Relaxed structures from a DFT study of an adlayer of CO on Si-terminated TiSi(210) (axes b < c < a)

They can include metastable forms and reference structures, such as a clean host or a free molecule. Learned potentials proposed many of the starting structures, and made any amorphous part.

A slab (COSi32Ti32), relaxed in rev-vdW-DF2 with the first 36 atoms held:
66
Lattice="10.9641 0 0 -4.5495 8.8918 0 0 0 25" pbc="T T F"
Si -0.157 1.901 6
Si 4.657 3.206 6
Si -2.432 6.347 6
Si 2.382 7.652 6
Ti 2.087 3.151 6.142
Ti 6.984 4.295 6.142
Ti -0.188 7.597 6.142
Ti 4.709 8.741 6.142
Ti 1.447 0.019 6.636
Ti 6.344 1.162 6.636
Ti -0.828 4.465 6.636
Ti 4.069 5.608 6.636
Si 3.774 1.107 6.778
Si 8.588 2.413 6.778
Si 1.499 5.553 6.778
Si 6.313 6.859 6.778
Si 8.401 0.67 8.426
Si 2.251 1.975 8.426
Si 6.126 5.116 8.426
Si -0.024 6.421 8.426
Ti -0.319 1.92 8.568
Ti 4.578 3.064 8.568
Ti -2.594 6.366 8.568
Ti 2.303 7.51 8.568
Ti 7.73 3.234 9.062
Ti 1.663 4.377 9.062
Ti 5.455 7.68 9.062
Ti -0.612 8.823 9.062
Si 6.182 1.181 9.204
Si -0.907 4.322 9.204
Si 3.907 5.627 9.204
Si -3.182 8.768 9.204
Si -0.155 0.744 10.852
Si 3.72 3.885 10.852
Si -2.43 5.19 10.852
Si 1.445 8.331 10.852
Ti 8.233 0.68 11.042
Ti 2.176 1.821 11.034
Ti 5.953 5.14 11.023
Ti -0.104 6.269 11.036
Ti 5.322 2 11.501
Ti -0.741 3.143 11.508
Ti 3.045 6.452 11.477
Ti -3.021 7.588 11.506
Si 7.64 3.118 11.599
Si 1.52 4.353 11.627
Si -0.759 8.794 11.621
Si 5.359 7.568 11.662
Ti -2.474 5.074 13.35
Ti 1.31 8.399 13.348
Ti -0.203 0.633 13.355
Si 6.214 3.88 13.39
Si 1.305 2.727 13.526
Ti 3.605 3.979 13.464
Si -0.963 7.183 13.528
Si 3.923 8.378 13.537
Ti 2.942 0.826 13.765
Ti 7.856 1.903 13.768
Ti 0.617 5.252 13.766
Ti 5.59 6.335 13.924
Si 2.83 6.363 14.08
Si 5.244 1.853 14.184
Si -0.945 3.164 14.185
Si -3.19 7.639 14.193
C 4.389 4.883 15.073
O 5.124 5.518 15.842

A slab (COSi32Ti32), relaxed in rev-vdW-DF2 with the first 36 atoms held:
66
Lattice="10.9641 0 0 -4.5495 8.8918 0 0 0 25" pbc="T T F"
Si -0.157 1.901 6
Si 4.657 3.206 6
Si -2.432 6.347 6
Si 2.382 7.652 6
Ti 2.087 3.151 6.142
Ti 6.984 4.295 6.142
Ti -0.188 7.597 6.142
Ti 4.709 8.741 6.142
Ti 1.447 0.019 6.636
Ti 6.344 1.162 6.636
Ti -0.828 4.465 6.636
Ti 4.069 5.608 6.636
Si 3.774 1.107 6.778
Si 8.588 2.413 6.778
Si 1.499 5.553 6.778
Si 6.313 6.859 6.778
Si 8.401 0.67 8.426
Si 2.251 1.975 8.426
Si 6.126 5.116 8.426
Si -0.024 6.421 8.426
Ti -0.319 1.92 8.568
Ti 4.578 3.064 8.568
Ti -2.594 6.366 8.568
Ti 2.303 7.51 8.568
Ti 7.73 3.234 9.062
Ti 1.663 4.377 9.062
Ti 5.455 7.68 9.062
Ti -0.612 8.823 9.062
Si 6.182 1.181 9.204
Si -0.907 4.322 9.204
Si 3.907 5.627 9.204
Si -3.182 8.768 9.204
Si -0.155 0.744 10.852
Si 3.72 3.885 10.852
Si -2.43 5.19 10.852
Si 1.445 8.331 10.852
Ti 8.228 0.694 11.04
Ti 2.173 1.821 11.04
Ti 5.956 5.143 11.037
Ti -0.101 6.266 11.039
Ti 5.324 2.002 11.509
Ti -0.749 3.143 11.511
Ti 3.042 6.443 11.503
Ti -3.023 7.586 11.51
Si 7.618 3.14 11.633
Si 1.52 4.344 11.629
Si 5.343 7.584 11.628
Si -0.753 8.792 11.628
Ti -0.213 0.63 13.353
Ti 3.595 3.92 13.354
Ti -2.488 5.084 13.354
Ti 1.315 8.357 13.355
Si 1.309 2.726 13.532
Si 6.179 3.92 13.518
Si -0.966 7.17 13.528
Si 3.907 8.368 13.518
Ti 2.944 0.826 13.776
Ti 7.882 1.893 13.82
Ti 0.669 5.275 13.773
Ti 5.594 6.352 13.774
Si 5.225 1.842 14.178
Si -0.928 3.203 14.181
Si 2.97 6.286 14.184
Si -3.209 7.631 14.185
C 7.892 1.262 15.822
O 7.907 0.907 16.918

A slab (COSi32Ti32), relaxed in rev-vdW-DF2 with the first 36 atoms held:
66
Lattice="10.9641 0 0 -4.5495 8.8918 0 0 0 25" pbc="T T F"
Si -0.157 1.901 6
Si 4.657 3.206 6
Si -2.432 6.347 6
Si 2.382 7.652 6
Ti 2.087 3.151 6.142
Ti 6.984 4.295 6.142
Ti -0.188 7.597 6.142
Ti 4.709 8.741 6.142
Ti 1.447 0.019 6.636
Ti 6.344 1.162 6.636
Ti -0.828 4.465 6.636
Ti 4.069 5.608 6.636
Si 3.774 1.107 6.778
Si 8.588 2.413 6.778
Si 1.499 5.553 6.778
Si 6.313 6.859 6.778
Si 8.401 0.67 8.426
Si 2.251 1.975 8.426
Si 6.126 5.116 8.426
Si -0.024 6.421 8.426
Ti -0.319 1.92 8.568
Ti 4.578 3.064 8.568
Ti -2.594 6.366 8.568
Ti 2.303 7.51 8.568
Ti 7.73 3.234 9.062
Ti 1.663 4.377 9.062
Ti 5.455 7.68 9.062
Ti -0.612 8.823 9.062
Si 6.182 1.181 9.204
Si -0.907 4.322 9.204
Si 3.907 5.627 9.204
Si -3.182 8.768 9.204
Si -0.155 0.744 10.852
Si 3.72 3.885 10.852
Si -2.43 5.19 10.852
Si 1.445 8.331 10.852
Ti 8.231 0.703 11.025
Ti 2.172 1.821 11.042
Ti 5.958 5.137 11.041
Ti -0.098 6.269 11.033
Ti 5.318 1.998 11.507
Ti -0.745 3.149 11.493
Ti 3.043 6.436 11.498
Ti -3.025 7.582 11.506
Si 7.626 3.127 11.646
Si 1.519 4.341 11.631
Si 5.349 7.585 11.615
Si -0.759 8.793 11.624
Ti -2.514 5.116 13.337
Ti -0.234 0.617 13.444
Ti 3.599 3.918 13.356
Si 3.874 8.341 13.434
Ti 1.308 8.368 13.354
Si 1.315 2.732 13.543
Si 6.179 3.915 13.52
Si -0.962 7.175 13.52
Ti 2.959 0.831 13.779
Ti 0.693 5.303 13.772
Ti 5.6 6.35 13.753
Ti 7.955 1.908 13.873
Si -0.925 3.339 14.134
Si 5.245 1.837 14.197
Si 2.987 6.288 14.189
Si -3.191 7.613 14.179
C 9.352 1.255 15.158
O 10.283 0.75 15.751

A slab (COSi32Ti32), relaxed in rev-vdW-DF2 with the first 36 atoms held:
66
Lattice="10.9641 0 0 -4.5495 8.8918 0 0 0 25" pbc="T T F"
Si -0.157 1.901 6
Si 4.657 3.206 6
Si -2.432 6.347 6
Si 2.382 7.652 6
Ti 2.087 3.151 6.142
Ti 6.984 4.295 6.142
Ti -0.188 7.597 6.142
Ti 4.709 8.741 6.142
Ti 1.447 0.019 6.636
Ti 6.344 1.162 6.636
Ti -0.828 4.465 6.636
Ti 4.069 5.608 6.636
Si 3.774 1.107 6.778
Si 8.588 2.413 6.778
Si 1.499 5.553 6.778
Si 6.313 6.859 6.778
Si 8.401 0.67 8.426
Si 2.251 1.975 8.426
Si 6.126 5.116 8.426
Si -0.024 6.421 8.426
Ti -0.319 1.92 8.568
Ti 4.578 3.064 8.568
Ti -2.594 6.366 8.568
Ti 2.303 7.51 8.568
Ti 7.73 3.234 9.062
Ti 1.663 4.377 9.062
Ti 5.455 7.68 9.062
Ti -0.612 8.823 9.062
Si 6.182 1.181 9.204
Si -0.907 4.322 9.204
Si 3.907 5.627 9.204
Si -3.182 8.768 9.204
Si -0.155 0.744 10.852
Si 3.72 3.885 10.852
Si -2.43 5.19 10.852
Si 1.445 8.331 10.852
Ti 8.229 0.698 11.039
Ti 2.177 1.817 11.032
Ti 5.955 5.147 11.039
Ti -0.107 6.262 11.046
Ti 5.318 1.993 11.505
Ti -0.747 3.137 11.503
Ti 3.041 6.442 11.511
Ti -3.024 7.59 11.499
Si 7.622 3.139 11.631
Si 1.52 4.343 11.628
Si 5.342 7.584 11.628
Si -0.756 8.784 11.626
Ti -0.227 0.637 13.347
Ti 3.587 3.911 13.355
Ti -2.504 5.06 13.43
Ti 1.311 8.361 13.356
Si 1.315 2.716 13.508
Si 6.155 3.904 13.489
Si -0.969 7.177 13.533
Si 3.895 8.353 13.518
Ti 2.946 0.823 13.769
Ti 7.865 1.891 13.767
Ti 0.66 5.261 13.779
Ti 5.59 6.351 13.773
Si -3.219 7.674 14.144
Si 5.239 1.839 14.193
Si -0.917 3.142 14.164
Si 2.958 6.274 14.191
C 8.241 5.008 15.489
O 8.099 4.964 16.639

A slab (COSi32Ti32), relaxed in rev-vdW-DF2 with the first 36 atoms held:
66
Lattice="10.9641 0 0 -4.5495 8.8918 0 0 0 25" pbc="T T F"
Si -0.157 1.901 6
Si 4.657 3.206 6
Si -2.432 6.347 6
Si 2.382 7.652 6
Ti 2.087 3.151 6.142
Ti 6.984 4.295 6.142
Ti -0.188 7.597 6.142
Ti 4.709 8.741 6.142
Ti 1.447 0.019 6.636
Ti 6.344 1.162 6.636
Ti -0.828 4.465 6.636
Ti 4.069 5.608 6.636
Si 3.774 1.107 6.778
Si 8.588 2.413 6.778
Si 1.499 5.553 6.778
Si 6.313 6.859 6.778
Si 8.401 0.67 8.426
Si 2.251 1.975 8.426
Si 6.126 5.116 8.426
Si -0.024 6.421 8.426
Ti -0.319 1.92 8.568
Ti 4.578 3.064 8.568
Ti -2.594 6.366 8.568
Ti 2.303 7.51 8.568
Ti 7.73 3.234 9.062
Ti 1.663 4.377 9.062
Ti 5.455 7.68 9.062
Ti -0.612 8.823 9.062
Si 6.182 1.181 9.204
Si -0.907 4.322 9.204
Si 3.907 5.627 9.204
Si -3.182 8.768 9.204
Si -0.155 0.744 10.852
Si 3.72 3.885 10.852
Si -2.43 5.19 10.852
Si 1.445 8.331 10.852
Ti 8.233 0.691 11.047
Ti 2.177 1.824 11.035
Ti 5.954 5.152 11.017
Ti -0.108 6.264 11.045
Ti 5.318 1.987 11.489
Ti -0.741 3.135 11.502
Ti 3.048 6.447 11.513
Ti -3.02 7.592 11.485
Si 7.634 3.133 11.616
Si 1.517 4.348 11.626
Si -0.754 8.784 11.621
Si 5.351 7.572 11.664
Ti -0.232 0.651 13.353
Ti 3.575 3.924 13.354
Si 6.13 3.875 13.362
Ti 1.322 8.376 13.353
Si 1.305 2.723 13.521
Ti -2.562 5.096 13.464
Si -0.945 7.18 13.539
Si 3.902 8.36 13.536
Ti 2.972 0.855 13.757
Ti 7.876 1.908 13.77
Ti 0.68 5.269 13.783
Ti 5.623 6.335 13.911
Si -3.168 7.745 14.093
Si 5.253 1.858 14.196
Si -0.922 3.179 14.189
Si 2.949 6.288 14.207
C 7.254 5.368 15.094
O 6.324 5.615 15.857

A slab (C2O2Si32Ti32), relaxed in rev-vdW-DF2 with the first 36 atoms held:
68
Lattice="10.9641 0 0 -4.5495 8.8918 0 0 0 25" pbc="T T F"
Si -0.157 1.901 6
Si 4.657 3.206 6
Si -2.432 6.347 6
Si 2.382 7.652 6
Ti 2.087 3.151 6.142
Ti 6.984 4.295 6.142
Ti -0.188 7.597 6.142
Ti 4.709 8.741 6.142
Ti 1.447 0.019 6.636
Ti 6.344 1.162 6.636
Ti -0.828 4.465 6.636
Ti 4.069 5.608 6.636
Si 3.774 1.107 6.778
Si 8.588 2.413 6.778
Si 1.499 5.553 6.778
Si 6.313 6.859 6.778
Si 8.401 0.67 8.426
Si 2.251 1.975 8.426
Si 6.126 5.116 8.426
Si -0.024 6.421 8.426
Ti -0.319 1.92 8.568
Ti 4.578 3.064 8.568
Ti -2.594 6.366 8.568
Ti 2.303 7.51 8.568
Ti 7.73 3.234 9.062
Ti 1.663 4.377 9.062
Ti 5.455 7.68 9.062
Ti -0.612 8.823 9.062
Si 6.182 1.181 9.204
Si -0.907 4.322 9.204
Si 3.907 5.627 9.204
Si -3.182 8.768 9.204
Si -0.155 0.744 10.852
Si 3.72 3.885 10.852
Si -2.43 5.19 10.852
Si 1.445 8.331 10.852
Ti 8.236 0.675 11.038
Ti 2.166 1.837 11.036
Ti 5.954 5.139 11.02
Ti -0.109 6.272 11.024
Ti 5.327 2.006 11.498
Ti -0.73 3.144 11.478
Ti 3.049 6.456 11.48
Ti -3.014 7.593 11.502
Si 7.648 3.11 11.597
Si -0.761 8.827 11.594
Si 1.516 4.378 11.662
Si 5.367 7.56 11.658
Ti -0.165 0.604 13.348
Ti 1.321 8.405 13.341
Si 6.217 3.876 13.389
Si -0.97 7.228 13.389
Si 1.333 2.734 13.54
Ti 3.616 3.979 13.464
Ti -2.415 5.044 13.456
Si 3.943 8.375 13.532
Ti 2.936 0.816 13.767
Ti 7.817 1.878 13.765
Ti 0.609 5.263 13.934
Ti 5.599 6.333 13.931
Si -0.946 3.013 14.076
Si 2.852 6.373 14.086
Si 5.228 1.855 14.183
Si -3.164 7.633 14.197
C 4.399 4.87 15.075
C -1.262 5.147 15.091
O 5.135 5.509 15.838
O -0.314 5.371 15.853

A slab (C2O2Si32Ti32), relaxed in rev-vdW-DF2 with the first 36 atoms held:
68
Lattice="10.9641 0 0 -4.5495 8.8918 0 0 0 25" pbc="T T F"
Si -0.157 1.901 6
Si 4.657 3.206 6
Si -2.432 6.347 6
Si 2.382 7.652 6
Ti 2.087 3.151 6.142
Ti 6.984 4.295 6.142
Ti -0.188 7.597 6.142
Ti 4.709 8.741 6.142
Ti 1.447 0.019 6.636
Ti 6.344 1.162 6.636
Ti -0.828 4.465 6.636
Ti 4.069 5.608 6.636
Si 3.774 1.107 6.778
Si 8.588 2.413 6.778
Si 1.499 5.553 6.778
Si 6.313 6.859 6.778
Si 8.401 0.67 8.426
Si 2.251 1.975 8.426
Si 6.126 5.116 8.426
Si -0.024 6.421 8.426
Ti -0.319 1.92 8.568
Ti 4.578 3.064 8.568
Ti -2.594 6.366 8.568
Ti 2.303 7.51 8.568
Ti 7.73 3.234 9.062
Ti 1.663 4.377 9.062
Ti 5.455 7.68 9.062
Ti -0.612 8.823 9.062
Si 6.182 1.181 9.204
Si -0.907 4.322 9.204
Si 3.907 5.627 9.204
Si -3.182 8.768 9.204
Si -0.155 0.744 10.852
Si 3.72 3.885 10.852
Si -2.43 5.19 10.852
Si 1.445 8.331 10.852
Ti 8.228 0.697 11.033
Ti 2.176 1.821 11.039
Ti 5.95 5.14 11.043
Ti -0.102 6.267 11.039
Ti 5.327 1.999 11.5
Ti -0.753 3.147 11.507
Ti 3.041 6.447 11.498
Ti -3.025 7.586 11.51
Si 7.615 3.14 11.631
Si 1.522 4.346 11.63
Si 5.344 7.583 11.628
Si -0.755 8.791 11.627
Ti -0.216 0.627 13.356
Ti 3.573 3.909 13.431
Ti -2.488 5.078 13.355
Ti 1.313 8.339 13.35
Si 1.286 2.714 13.497
Si 6.185 3.911 13.523
Si -0.977 7.169 13.521
Si 3.906 8.377 13.5
Ti 2.943 0.821 13.776
Ti 7.887 1.898 13.82
Ti 0.657 5.281 13.767
Ti 5.585 6.353 13.781
Si 5.257 1.803 14.139
Si -0.921 3.202 14.19
Si 2.95 6.323 14.162
Si -3.216 7.63 14.191
C 3.377 3.762 15.49
C 7.95 1.251 15.819
O 3.241 3.669 16.637
O 7.992 0.89 16.912

A slab (C2O2Si32Ti32), relaxed in rev-vdW-DF2 with the first 36 atoms held:
68
Lattice="10.9641 0 0 -4.5495 8.8918 0 0 0 25" pbc="T T F"
Si -0.157 1.901 6
Si 4.657 3.206 6
Si -2.432 6.347 6
Si 2.382 7.652 6
Ti 2.087 3.151 6.142
Ti 6.984 4.295 6.142
Ti -0.188 7.597 6.142
Ti 4.709 8.741 6.142
Ti 1.447 0.019 6.636
Ti 6.344 1.162 6.636
Ti -0.828 4.465 6.636
Ti 4.069 5.608 6.636
Si 3.774 1.107 6.778
Si 8.588 2.413 6.778
Si 1.499 5.553 6.778
Si 6.313 6.859 6.778
Si 8.401 0.67 8.426
Si 2.251 1.975 8.426
Si 6.126 5.116 8.426
Si -0.024 6.421 8.426
Ti -0.319 1.92 8.568
Ti 4.578 3.064 8.568
Ti -2.594 6.366 8.568
Ti 2.303 7.51 8.568
Ti 7.73 3.234 9.062
Ti 1.663 4.377 9.062
Ti 5.455 7.68 9.062
Ti -0.612 8.823 9.062
Si 6.182 1.181 9.204
Si -0.907 4.322 9.204
Si 3.907 5.627 9.204
Si -3.182 8.768 9.204
Si -0.155 0.744 10.852
Si 3.72 3.885 10.852
Si -2.43 5.19 10.852
Si 1.445 8.331 10.852
Ti 8.235 0.687 11.011
Ti 2.168 1.82 11.037
Ti 5.959 5.127 11.031
Ti -0.103 6.274 11.032
Ti 5.329 2.002 11.506
Ti -0.734 3.149 11.483
Ti 3.047 6.444 11.464
Ti -3.011 7.582 11.499
Si 7.65 3.104 11.634
Si 1.52 4.351 11.621
Si 5.378 7.558 11.64
Si -0.762 8.802 11.62
Ti 1.293 8.406 13.349
Si 6.216 3.874 13.41
Ti -2.497 5.095 13.351
Si 3.869 8.337 13.354
Ti -0.284 0.649 13.462
Si 1.325 2.739 13.529
Ti 3.611 4 13.464
Si -0.97 7.183 13.518
Ti 2.955 0.827 13.779
Ti 0.644 5.281 13.752
Ti 7.881 1.885 13.908
Ti 5.597 6.343 13.912
Si -0.906 3.272 14.091
Si 2.839 6.387 14.097
Si 5.23 1.861 14.211
Si -3.181 7.637 14.196
C 9.522 0.921 15.087
C 4.395 4.9 15.079
O 5.132 5.528 15.846
O 8.593 1.165 15.851

A slab (C2O2Si32Ti32), relaxed in rev-vdW-DF2 with the first 36 atoms held:
68
Lattice="10.9641 0 0 -4.5495 8.8918 0 0 0 25" pbc="T T F"
Si -0.157 1.901 6
Si 4.657 3.206 6
Si -2.432 6.347 6
Si 2.382 7.652 6
Ti 2.087 3.151 6.142
Ti 6.984 4.295 6.142
Ti -0.188 7.597 6.142
Ti 4.709 8.741 6.142
Ti 1.447 0.019 6.636
Ti 6.344 1.162 6.636
Ti -0.828 4.465 6.636
Ti 4.069 5.608 6.636
Si 3.774 1.107 6.778
Si 8.588 2.413 6.778
Si 1.499 5.553 6.778
Si 6.313 6.859 6.778
Si 8.401 0.67 8.426
Si 2.251 1.975 8.426
Si 6.126 5.116 8.426
Si -0.024 6.421 8.426
Ti -0.319 1.92 8.568
Ti 4.578 3.064 8.568
Ti -2.594 6.366 8.568
Ti 2.303 7.51 8.568
Ti 7.73 3.234 9.062
Ti 1.663 4.377 9.062
Ti 5.455 7.68 9.062
Ti -0.612 8.823 9.062
Si 6.182 1.181 9.204
Si -0.907 4.322 9.204
Si 3.907 5.627 9.204
Si -3.182 8.768 9.204
Si -0.155 0.744 10.852
Si 3.72 3.885 10.852
Si -2.43 5.19 10.852
Si 1.445 8.331 10.852
Ti 8.234 0.676 11.043
Ti 2.174 1.824 11.035
Ti 5.956 5.139 11.022
Ti -0.105 6.272 11.036
Ti 5.328 2.003 11.501
Ti -0.738 3.146 11.51
Ti 3.043 6.451 11.473
Ti -3.02 7.588 11.508
Si 7.642 3.118 11.603
Si 1.519 4.356 11.627
Si -0.758 8.8 11.621
Si 5.358 7.569 11.659
Ti 1.309 8.402 13.35
Ti -0.201 0.637 13.355
Si 6.218 3.887 13.385
Ti -2.474 5.088 13.351
Si 1.307 2.734 13.533
Ti 3.611 3.99 13.466
Si -0.959 7.188 13.531
Si 3.925 8.391 13.527
Ti 2.947 0.832 13.768
Ti 7.87 1.901 13.826
Ti 0.626 5.263 13.767
Ti 5.595 6.343 13.923
Si 2.841 6.376 14.081
Si 5.231 1.864 14.177
Si -0.936 3.192 14.181
Si -3.186 7.648 14.192
C 4.395 4.895 15.074
C 7.934 1.274 15.83
O 5.134 5.528 15.84
O 7.971 0.927 16.927

A slab (C4O4Si32Ti32), relaxed in rev-vdW-DF2 with the first 36 atoms held:
72
Lattice="10.9641 0 0 -4.5495 8.8918 0 0 0 25" pbc="T T F"
Si -0.157 1.901 6
Si 4.657 3.206 6
Si -2.432 6.347 6
Si 2.382 7.652 6
Ti 2.087 3.151 6.142
Ti 6.984 4.295 6.142
Ti -0.188 7.597 6.142
Ti 4.709 8.741 6.142
Ti 1.447 0.019 6.636
Ti 6.344 1.162 6.636
Ti -0.828 4.465 6.636
Ti 4.069 5.608 6.636
Si 3.774 1.107 6.778
Si 8.588 2.413 6.778
Si 1.499 5.553 6.778
Si 6.313 6.859 6.778
Si 8.401 0.67 8.426
Si 2.251 1.975 8.426
Si 6.126 5.116 8.426
Si -0.024 6.421 8.426
Ti -0.319 1.92 8.568
Ti 4.578 3.064 8.568
Ti -2.594 6.366 8.568
Ti 2.303 7.51 8.568
Ti 7.73 3.234 9.062
Ti 1.663 4.377 9.062
Ti 5.455 7.68 9.062
Ti -0.612 8.823 9.062
Si 6.182 1.181 9.204
Si -0.907 4.322 9.204
Si 3.907 5.627 9.204
Si -3.182 8.768 9.204
Si -0.155 0.744 10.852
Si 3.72 3.885 10.852
Si -2.43 5.19 10.852
Si 1.445 8.331 10.852
Ti 8.238 0.689 11.016
Ti 2.167 1.824 11.018
Ti 5.958 5.138 11.017
Ti -0.109 6.281 11.031
Ti 5.335 1.995 11.472
Ti -0.736 3.147 11.46
Ti 3.062 6.448 11.478
Ti -3.008 7.593 11.476
Si 7.653 3.11 11.635
Si 1.518 4.384 11.618
Si 5.372 7.556 11.65
Si -0.76 8.817 11.64
Si 1.269 2.721 13.348
Si 6.164 3.888 13.348
Ti 3.577 3.818 13.446
Si -0.984 7.166 13.431
Si 3.861 8.309 13.376
Ti 1.283 8.358 13.445
Ti -0.295 0.65 13.474
Ti -2.556 5.096 13.482
Ti 2.98 0.875 13.905
Ti 7.943 1.916 13.908
Ti 0.755 5.364 13.856
Ti 5.658 6.358 13.921
Si 5.35 1.859 14.119
Si -0.85 3.297 14.115
Si -3.145 7.732 14.12
Si 3.092 6.225 14.179
C 9.542 0.953 15.114
C 3.16 2.75 15.102
C 7.266 5.401 15.114
C 1.011 6.865 15.167
O 1.133 7.924 15.745
O 8.598 1.19 15.856
O 2.787 1.862 15.857
O 6.324 5.621 15.865

A slab (C4O4Si32Ti32), relaxed in rev-vdW-DF2 with the first 36 atoms held:
72
Lattice="10.9641 0 0 -4.5495 8.8918 0 0 0 25" pbc="T T F"
Si -0.157 1.901 6
Si 4.657 3.206 6
Si -2.432 6.347 6
Si 2.382 7.652 6
Ti 2.087 3.151 6.142
Ti 6.984 4.295 6.142
Ti -0.188 7.597 6.142
Ti 4.709 8.741 6.142
Ti 1.447 0.019 6.636
Ti 6.344 1.162 6.636
Ti -0.828 4.465 6.636
Ti 4.069 5.608 6.636
Si 3.774 1.107 6.778
Si 8.588 2.413 6.778
Si 1.499 5.553 6.778
Si 6.313 6.859 6.778
Si 8.401 0.67 8.426
Si 2.251 1.975 8.426
Si 6.126 5.116 8.426
Si -0.024 6.421 8.426
Ti -0.319 1.92 8.568
Ti 4.578 3.064 8.568
Ti -2.594 6.366 8.568
Ti 2.303 7.51 8.568
Ti 7.73 3.234 9.062
Ti 1.663 4.377 9.062
Ti 5.455 7.68 9.062
Ti -0.612 8.823 9.062
Si 6.182 1.181 9.204
Si -0.907 4.322 9.204
Si 3.907 5.627 9.204
Si -3.182 8.768 9.204
Si -0.155 0.744 10.852
Si 3.72 3.885 10.852
Si -2.43 5.19 10.852
Si 1.445 8.331 10.852
Ti 8.226 0.697 11.04
Ti 2.162 1.821 11.043
Ti 5.954 5.138 11.034
Ti -0.095 6.266 11.03
Ti 5.318 2 11.504
Ti -0.749 3.147 11.498
Ti 3.055 6.441 11.496
Ti -3.017 7.594 11.505
Si 7.62 3.136 11.631
Si 1.518 4.34 11.629
Si 5.349 7.586 11.629
Si -0.751 8.792 11.633
Ti -0.24 0.623 13.434
Ti 3.591 3.897 13.353
Ti -2.493 5.085 13.351
Ti 1.306 8.348 13.437
Si 1.306 2.73 13.537
Si 6.184 3.924 13.514
Si -0.97 7.154 13.475
Si 3.889 8.346 13.477
Ti 2.938 0.843 13.808
Ti 7.87 1.909 13.787
Ti 0.683 5.269 13.78
Ti 5.621 6.338 13.804
Si 2.995 6.255 14.143
Si 5.245 1.863 14.162
Si -0.935 3.236 14.152
Si -3.174 7.609 14.162
C 10.398 0.507 15.48
C 1.103 8.196 15.5
C 5.617 5.836 15.847
C 2.601 1.042 15.879
O 10.205 0.444 16.62
O 0.975 8.097 16.645
O 2.428 1.148 17.009
O 5.621 5.563 16.964

A slab (C4O4Si32Ti32), relaxed in rev-vdW-DF2 with the first 36 atoms held:
72
Lattice="10.9641 0 0 -4.5495 8.8918 0 0 0 25" pbc="T T F"
Si -0.157 1.901 6
Si 4.657 3.206 6
Si -2.432 6.347 6
Si 2.382 7.652 6
Ti 2.087 3.151 6.142
Ti 6.984 4.295 6.142
Ti -0.188 7.597 6.142
Ti 4.709 8.741 6.142
Ti 1.447 0.019 6.636
Ti 6.344 1.162 6.636
Ti -0.828 4.465 6.636
Ti 4.069 5.608 6.636
Si 3.774 1.107 6.778
Si 8.588 2.413 6.778
Si 1.499 5.553 6.778
Si 6.313 6.859 6.778
Si 8.401 0.67 8.426
Si 2.251 1.975 8.426
Si 6.126 5.116 8.426
Si -0.024 6.421 8.426
Ti -0.319 1.92 8.568
Ti 4.578 3.064 8.568
Ti -2.594 6.366 8.568
Ti 2.303 7.51 8.568
Ti 7.73 3.234 9.062
Ti 1.663 4.377 9.062
Ti 5.455 7.68 9.062
Ti -0.612 8.823 9.062
Si 6.182 1.181 9.204
Si -0.907 4.322 9.204
Si 3.907 5.627 9.204
Si -3.182 8.768 9.204
Si -0.155 0.744 10.852
Si 3.72 3.885 10.852
Si -2.43 5.19 10.852
Si 1.445 8.331 10.852
Ti 8.228 0.694 11.014
Ti 2.169 1.833 11.03
Ti 5.967 5.13 11.025
Ti -0.102 6.275 11.015
Ti 5.337 2.005 11.484
Ti -0.741 3.155 11.478
Ti 3.057 6.439 11.467
Ti -3.012 7.599 11.47
Si 1.516 4.371 11.638
Si 5.379 7.558 11.617
Si -0.757 8.826 11.629
Si 7.637 3.116 11.651
Si 3.9 8.333 13.343
Si 1.307 2.728 13.428
Si 6.156 3.883 13.45
Ti -2.513 5.058 13.448
Si -1.031 7.168 13.373
Ti 1.308 8.248 13.45
Ti -0.286 0.685 13.452
Ti 3.571 3.908 13.456
Ti 3.036 0.924 13.857
Ti 7.942 1.907 13.91
Ti 0.717 5.332 13.894
Ti 5.744 6.37 13.851
Si -0.849 3.277 14.116
Si 3.11 6.299 14.114
Si 5.38 1.767 14.17
Si -3.157 7.797 14.177
C 9.562 0.975 15.103
C 0.894 7.188 15.108
C 3.275 2.412 15.187
C 7.101 5.701 15.172
O 8.033 5.179 15.744
O 3.408 3.468 15.763
O 8.62 1.176 15.86
O 0.527 6.294 15.859

A slab (C4O4Si32Ti32), relaxed in rev-vdW-DF2 with the first 36 atoms held:
72
Lattice="10.9641 0 0 -4.5495 8.8918 0 0 0 25" pbc="T T F"
Si -0.157 1.901 6
Si 4.657 3.206 6
Si -2.432 6.347 6
Si 2.382 7.652 6
Ti 2.087 3.151 6.142
Ti 6.984 4.295 6.142
Ti -0.188 7.597 6.142
Ti 4.709 8.741 6.142
Ti 1.447 0.019 6.636
Ti 6.344 1.162 6.636
Ti -0.828 4.465 6.636
Ti 4.069 5.608 6.636
Si 3.774 1.107 6.778
Si 8.588 2.413 6.778
Si 1.499 5.553 6.778
Si 6.313 6.859 6.778
Si 8.401 0.67 8.426
Si 2.251 1.975 8.426
Si 6.126 5.116 8.426
Si -0.024 6.421 8.426
Ti -0.319 1.92 8.568
Ti 4.578 3.064 8.568
Ti -2.594 6.366 8.568
Ti 2.303 7.51 8.568
Ti 7.73 3.234 9.062
Ti 1.663 4.377 9.062
Ti 5.455 7.68 9.062
Ti -0.612 8.823 9.062
Si 6.182 1.181 9.204
Si -0.907 4.322 9.204
Si 3.907 5.627 9.204
Si -3.182 8.768 9.204
Si -0.155 0.744 10.852
Si 3.72 3.885 10.852
Si -2.43 5.19 10.852
Si 1.445 8.331 10.852
Ti 8.226 0.701 11.02
Ti 2.16 1.822 11.044
Ti 5.96 5.13 11.04
Ti -0.097 6.273 11.033
Ti 5.326 2.005 11.507
Ti -0.746 3.149 11.485
Ti 3.055 6.435 11.482
Ti -3.011 7.59 11.502
Si 1.518 4.343 11.621
Si 5.362 7.579 11.617
Si -0.754 8.8 11.634
Si 7.628 3.123 11.665
Ti 3.6 3.913 13.348
Ti -2.492 5.096 13.355
Si 3.868 8.321 13.363
Ti 1.303 8.363 13.43
Ti -0.288 0.659 13.466
Si 1.33 2.735 13.533
Si 6.189 3.93 13.528
Si -0.975 7.166 13.491
Ti 2.946 0.851 13.823
Ti 0.707 5.299 13.765
Ti 5.628 6.354 13.813
Ti 7.897 1.891 13.919
Si -0.887 3.298 14.105
Si 3.006 6.273 14.148
Si 5.234 1.876 14.183
Si -3.179 7.631 14.181
C 9.524 0.902 15.097
C 1.177 8.264 15.505
C 2.438 1.163 15.836
O 8.595 1.147 15.859
C 5.604 5.844 15.856
O 1.091 8.191 16.655
O 2.173 1.341 16.941
O 5.597 5.556 16.968
